Relaxed structures from a DFT study of (CH3)3CNH adsorbed on Si-terminated TaSi2(10-12)

They can include metastable forms and reference structures, such as a clean host or a free molecule. Learned potentials proposed many of the starting structures, and made any amorphous part.

A slab (C4H10NSi60Ta27), relaxed in rev-vdW-DF2 with the first 45 atoms held:
102
Lattice="14.3049 0 0 -4.6427 10.6756 0 0 0 25" pbc="T T F"
Si 10.787 1.638 6
Si 6.519 2.264 6.038
Si -0.298 5.197 6
Si 9.74 5.822 6.038
Si 2.923 8.755 6
Si -1.344 9.381 6.038
Si 13.721 0.529 6.488
Si 2.636 4.087 6.488
Si 5.857 7.646 6.488
Ta 8.317 0.564 6.88
Si 4.068 1.101 6.86
Ta 11.538 4.123 6.88
Si 7.289 4.66 6.86
Ta 0.454 7.681 6.88
Si 10.509 8.218 6.86
Ta 0.257 3.004 7.31
Ta 3.478 6.563 7.31
Ta 6.698 10.121 7.31
Ta 1.67 0.107 7.74
Ta 4.891 3.665 7.74
Ta 8.112 7.224 7.74
Si 9.069 3.049 7.759
Si -2.015 6.607 7.759
Si 1.205 10.166 7.759
Si 12.182 1.921 8.132
Si 1.098 5.48 8.132
Si 4.319 9.038 8.132
Si 6.761 2.045 8.581
Si 2.493 2.671 8.62
Si 9.981 5.604 8.581
Si 5.714 6.229 8.62
Si -1.103 9.162 8.581
Si 8.935 9.788 8.62
Si 9.695 0.936 9.069
Si -1.389 4.494 9.069
Si 1.831 8.053 9.069
Si 0.042 1.508 9.442
Si 3.263 5.067 9.442
Si 6.483 8.625 9.442
Ta 4.291 0.971 9.461
Ta 7.512 4.53 9.461
Ta 10.733 8.088 9.461
Ta 10.536 3.411 9.891
Ta -0.548 6.97 9.891
Ta 2.672 10.528 9.891
Ta 11.949 0.514 10.301
Si 5.041 3.439 10.306
Ta 0.862 4.073 10.299
Si 8.264 7.004 10.305
Ta 4.084 7.629 10.305
Si -2.815 10.559 10.306
Si 8.183 2.314 10.698
Si 11.389 5.888 10.707
Si 0.314 9.443 10.698
Si 12.775 3.069 11.147
Si 5.934 6.025 11.237
Si 1.693 6.635 11.171
Si 4.915 10.195 11.181
Si 2.702 2.458 11.254
Si 9.141 9.585 11.263
Si 5.642 1.361 11.716
Si 8.88 4.919 11.72
Si -2.215 8.481 11.703
Ta 0.292 1.406 12.019
Ta 3.513 4.965 12.022
Ta 6.733 8.527 12.017
Si 10.394 1.932 12.216
Si -0.698 5.481 12.194
Si 2.533 9.027 12.208
Ta 3.317 0.231 12.384
Ta 6.513 3.805 12.382
Ta 9.752 7.361 12.376
Ta 7.9 0.872 12.824
Ta 0.04 8.016 12.832
Si 12.203 0.271 12.943
Si 1.13 3.83 12.934
Ta 11.147 4.462 12.89
Si 4.364 7.355 12.953
Si 4.148 2.666 13.238
Si 7.329 6.259 13.245
Si -3.699 9.778 13.236
Si 12.875 2.705 13.531
Si 8.735 3.211 13.58
Si 1.676 6.199 13.577
Si -2.236 6.91 13.617
Si 4.855 9.701 13.578
Si 0.992 10.418 13.616
N 9.777 4.165 14.73
H 9.352 5.106 14.784
H 11.389 2.105 15.685
H 9.677 1.623 15.833
C 10.456 2.287 16.239
C 10.04 3.752 16.167
H 12.078 4.522 16.171
H 7.928 3.325 16.524
C 11.138 4.658 16.726
H 10.849 5.719 16.657
C 8.729 3.958 16.937
H 8.4 5.008 16.883
H 10.628 2.008 17.289
H 11.319 4.42 17.784
H 8.864 3.696 17.996

A slab (C4H10NSi60Ta27), relaxed in rev-vdW-DF2 with the first 45 atoms held:
102
Lattice="14.3049 0 0 -4.6427 10.6756 0 0 0 25" pbc="T T F"
Si 10.787 1.638 6
Si 6.519 2.264 6.038
Si -0.298 5.197 6
Si 9.74 5.822 6.038
Si 2.923 8.755 6
Si -1.344 9.381 6.038
Si 13.721 0.529 6.488
Si 2.636 4.087 6.488
Si 5.857 7.646 6.488
Ta 8.317 0.564 6.88
Si 4.068 1.101 6.86
Ta 11.538 4.123 6.88
Si 7.289 4.66 6.86
Ta 0.454 7.681 6.88
Si 10.509 8.218 6.86
Ta 0.257 3.004 7.31
Ta 3.478 6.563 7.31
Ta 6.698 10.121 7.31
Ta 1.67 0.107 7.74
Ta 4.891 3.665 7.74
Ta 8.112 7.224 7.74
Si 9.069 3.049 7.759
Si -2.015 6.607 7.759
Si 1.205 10.166 7.759
Si 12.182 1.921 8.132
Si 1.098 5.48 8.132
Si 4.319 9.038 8.132
Si 6.761 2.045 8.581
Si 2.493 2.671 8.62
Si 9.981 5.604 8.581
Si 5.714 6.229 8.62
Si -1.103 9.162 8.581
Si 8.935 9.788 8.62
Si 9.695 0.936 9.069
Si -1.389 4.494 9.069
Si 1.831 8.053 9.069
Si 0.042 1.508 9.442
Si 3.263 5.067 9.442
Si 6.483 8.625 9.442
Ta 4.291 0.971 9.461
Ta 7.512 4.53 9.461
Ta 10.733 8.088 9.461
Ta 10.536 3.411 9.891
Ta -0.548 6.97 9.891
Ta 2.672 10.528 9.891
Ta 11.956 0.524 10.348
Si 5.039 3.438 10.31
Ta 0.865 4.074 10.304
Si 8.258 6.997 10.311
Ta 4.083 7.633 10.299
Si -2.815 10.559 10.31
Si 8.167 2.33 10.697
Si 11.393 5.886 10.701
Si 0.314 9.445 10.697
Si 2.711 2.456 11.248
Si 12.797 3.147 11.199
Si 1.695 6.644 11.169
Si 9.185 9.548 11.184
Si 4.923 10.21 11.192
Si 5.917 6.014 11.25
Si 5.643 1.362 11.716
Si 8.863 4.922 11.712
Si -2.207 8.479 11.698
Ta 0.295 1.402 12.017
Ta 3.502 4.965 12.021
Ta 6.72 8.508 12.03
Si 10.376 1.918 12.197
Si -0.68 5.496 12.186
Si 2.538 9.045 12.202
Ta 3.317 0.231 12.388
Ta 6.529 3.792 12.382
Ta 9.761 7.342 12.383
Ta 7.905 0.912 12.842
Ta 0.052 8.037 12.844
Si 1.16 3.807 12.942
Ta 11.122 4.488 12.88
Si 4.337 7.36 12.94
Si 12.408 0.024 13.004
Si 4.137 2.663 13.246
Si 7.361 6.215 13.238
Si -3.743 9.78 13.242
Si 12.539 2.304 13.439
Si 8.819 3.326 13.592
Si 1.686 6.206 13.568
Si -2.225 6.907 13.603
Si 4.823 9.703 13.581
Si 0.993 10.431 13.618
N 12.324 3.573 14.704
H -1.127 4.152 14.723
H 10.052 2.327 15.69
H 11.433 1.213 15.887
C 11.943 3.323 16.149
H 10.381 4.839 16.152
C 10.978 2.147 16.257
H -0.582 2.102 16.479
H -2.313 5.456 16.604
C 11.306 4.6 16.699
H -0.348 3.838 16.826
C -1.061 3.001 16.897
H 10.702 1.995 17.31
H 11.06 4.473 17.764
H 13.038 2.82 17.961

A slab (C4H10NSi60Ta27), relaxed in rev-vdW-DF2 with the first 45 atoms held:
102
Lattice="14.3049 0 0 -4.6427 10.6756 0 0 0 25" pbc="T T F"
Si 10.787 1.638 6
Si 6.519 2.264 6.038
Si -0.298 5.197 6
Si 9.74 5.822 6.038
Si 2.923 8.755 6
Si -1.344 9.381 6.038
Si 13.721 0.529 6.488
Si 2.636 4.087 6.488
Si 5.857 7.646 6.488
Ta 8.317 0.564 6.88
Si 4.068 1.101 6.86
Ta 11.538 4.123 6.88
Si 7.289 4.66 6.86
Ta 0.454 7.681 6.88
Si 10.509 8.218 6.86
Ta 0.257 3.004 7.31
Ta 3.478 6.563 7.31
Ta 6.698 10.121 7.31
Ta 1.67 0.107 7.74
Ta 4.891 3.665 7.74
Ta 8.112 7.224 7.74
Si 9.069 3.049 7.759
Si -2.015 6.607 7.759
Si 1.205 10.166 7.759
Si 12.182 1.921 8.132
Si 1.098 5.48 8.132
Si 4.319 9.038 8.132
Si 6.761 2.045 8.581
Si 2.493 2.671 8.62
Si 9.981 5.604 8.581
Si 5.714 6.229 8.62
Si -1.103 9.162 8.581
Si 8.935 9.788 8.62
Si 9.695 0.936 9.069
Si -1.389 4.494 9.069
Si 1.831 8.053 9.069
Si 0.042 1.508 9.442
Si 3.263 5.067 9.442
Si 6.483 8.625 9.442
Ta 4.291 0.971 9.461
Ta 7.512 4.53 9.461
Ta 10.733 8.088 9.461
Ta 10.536 3.411 9.891
Ta -0.548 6.97 9.891
Ta 2.672 10.528 9.891
Ta 11.949 0.511 10.295
Si 5.056 3.447 10.333
Ta 0.866 4.074 10.303
Si 8.277 7.006 10.319
Ta 4.09 7.63 10.294
Si -2.818 10.559 10.309
Si 8.18 2.332 10.693
Si 11.4 5.883 10.695
Si 0.312 9.446 10.693
Si 2.705 2.456 11.231
Si 12.785 3.085 11.169
Si 1.686 6.654 11.177
Si 4.904 10.207 11.169
Si 5.915 5.999 11.277
Si 9.148 9.57 11.253
Si 5.643 1.376 11.72
Si -2.217 8.484 11.717
Si 8.846 4.912 11.765
Ta 0.29 1.405 12.023
Ta 3.485 4.973 12.014
Ta 6.71 8.551 12.007
Si 10.434 1.901 12.166
Si -0.675 5.484 12.203
Si 2.519 9.05 12.209
Ta 3.32 0.237 12.382
Ta 9.778 7.343 12.404
Ta 6.549 3.775 12.473
Ta 7.911 0.908 12.832
Ta 11.14 4.466 12.833
Ta 0.045 8.038 12.837
Si 12.225 0.257 12.941
Si 1.138 3.811 12.947
Si 4.291 7.404 12.916
Si 4.081 2.676 13.247
Si 7.424 6.373 13.217
Si -3.727 9.782 13.249
Si 12.76 2.631 13.571
Si 8.95 3.206 13.575
Si 1.626 6.172 13.578
Si -2.209 6.865 13.609
Si 4.904 9.761 13.579
Si 1 10.439 13.622
H 5.538 5.489 14.213
N 6.537 5.24 14.339
H 8.839 4.565 15.835
C 6.727 5.149 15.847
H 6.808 2.97 15.874
H 8.57 6.324 15.861
H 5.168 3.639 16.059
H 6.208 7.258 16.098
C 8.188 5.358 16.232
H 4.811 6.148 16.197
C 6.226 3.786 16.326
C 5.875 6.272 16.458
H 8.278 5.354 17.328
H 6.317 3.716 17.42
H 5.959 6.259 17.554
